Relaxed crystal structures

SrLa3Ni2O8 (Amm2), relaxed in r2SCAN+U:
{"group": "Amm2", "cell": {"a": 5.407, "b": 5.395, "c": 12.692}, "sites": [["Ni", "2a", 0, 0, -0.0018], ["Ni", "2b", 0.5, 0, 0.5], ["La", "2a", 0, 0, 0.3657], ["La", "2a", 0, 0, 0.6436], ["La", "2b", 0.5, 0, 0.1407], ["Sr", "2b", 0.5, 0, 0.8619], ["O", "8f", 0.2419, 0.2474, 0.006], ["O", "2a", 0, 0, 0.1818], ["O", "2a", 0, 0, 0.8286], ["O", "2b", 0.5, 0, 0.6674], ["O", "2b", 0.5, 0, 0.3296]]}

SrNiIrO6 (P-31c), relaxed in r2SCAN+U:
{"group": "P-31c", "cell": {"a": 5.007, "c": 10.842}, "sites": [["Sr", "2b", 0, 0, 0], ["Ni", "2c", "1/3", "2/3", 0.25], ["Ir", "2d", "2/3", "1/3", 0.25], ["O", "12i", 0.3677, 0.9915, 0.1538]]}

NiIrO4 (Cmmm), relaxed in r2SCAN+U:
{"group": "Cmmm", "cell": {"a": 6.466, "b": 6.235, "c": 3.083}, "sites": [["Ni", "2a", 0, 0, 0], ["Ir", "2c", 0.5, 0, 0.5], ["O", "4g", 0.3093, 0, 0], ["O", "4j", 0, 0.2052, 0.5]]}

Ni3IrO6 (R3), relaxed in r2SCAN+U:
{"group": "R3", "cell": {"a": 5.05, "c": 13.613}, "sites": [["Ni", "3a", 0, 0, 0.352], ["Ni", "3a", 0, 0, 0.6459], ["Ni", "3a", 0, 0, 0.8485], ["Ir", "3a", 0, 0, 0.1521], ["O", "9b", 0.2964, -0.0021, 0.2463], ["O", "9b", 0.6781, 0.9835, 0.7495]]}

Ni3OsO6 (R3), relaxed in r2SCAN+U:
{"group": "R3", "cell": {"a": 5.049, "c": 13.75}, "sites": [["Ni", "3a", 0, 0, 0.352], ["Ni", "3a", 0, 0, 0.6451], ["Ni", "3a", 0, 0, 0.8463], ["Os", "3a", 0, 0, 0.1519], ["O", "9b", 0.2952, 0.9952, 0.2433], ["O", "9b", 0.6679, 0.9755, 0.7472]]}

Sr2NiIrO6 (Fm-3m), relaxed in r2SCAN+U:
{"group": "Fm-3m", "cell": {"a": 7.871}, "sites": [["Sr", "8c", 0.25, 0.25, 0.25], ["Ni", "4a", 0, 0, 0], ["Ir", "4b", 0.5, 0.5, 0.5], ["O", "24e", 0.2562, 0, 0]]}
